Relaxed point defects in TaNi4Zn (F-43m)

Each is one defect in a periodic cell, named by the atoms that it adds and removes. Nearby atoms may have rearranged, and its site needn't be the most stable one. Unless it was free, the lattice is the bulk crystal's, which may come from another functional.

One interstitial C atom (CNi32Ta8Zn8, net moment 1.6 μB), relaxed in r2SCAN with the lattice free:
49
Lattice="-6.6508 -0.0416 6.5783 0.0702 6.6165 6.6068 -6.6469 6.584 -0.0376" pbc="T T T"
Ta -3.319 3.294 -0.006
Ni -5.793 5.746 2.42
Ni -7.436 7.411 2.425
Ni -4.158 4.072 2.509
Ni -2.53 2.4 2.59
Ta -3.33 -0.004 3.31
Ta -3.281 6.554 3.258
Ni -2.452 4.127 4.135
Ni -7.433 5.744 4.09
Ni -5.759 7.396 4.072
Ni -4.241 2.505 4.249
Zn -4.934 4.971 4.91
Zn -8.25 8.223 4.906
Ni -6.304 2.196 5.522
Ni -9.165 5.836 5.671
Ni -4.086 7.385 5.73
Ni -5.723 9.041 5.727
Ni -7.32 10.711 5.696
Ni -7.5 4.177 5.818
Ni -2.371 5.799 5.805
Ni -10.989 7.338 5.799
C -4.671 2.581 6.111
Ta -6.615 6.568 6.554
Ta -6.64 13.121 6.583
Ta -9.609 10.054 6.722
Ni -5.598 3.875 7.243
Ni -10.73 5.676 7.409
Ni -4.112 5.791 7.421
Ni -9.127 7.411 7.372
Ni -2.448 7.445 7.45
Ni -7.339 9.011 7.382
Ni -5.71 10.691 7.391
Ni -7.556 2.506 7.468
Zn -8.299 4.883 8.197
Zn -4.894 8.234 8.208
Zn -11.562 8.164 8.254
Zn -8.17 11.64 8.353
Ni -5.916 5.58 8.878
Ni -7.457 7.347 9.008
Ni -9.026 9.08 9.055
Ni -10.726 10.744 9.077
Ta -13.256 9.834 9.833
Ta -6.614 9.868 9.827
Ni -5.646 7.258 10.479
Ni -10.737 9.02 10.647
Ni -7.425 5.728 10.664
Ni -9.06 10.702 10.724
Zn -8.415 8.147 11.451
Zn -11.552 11.496 11.494
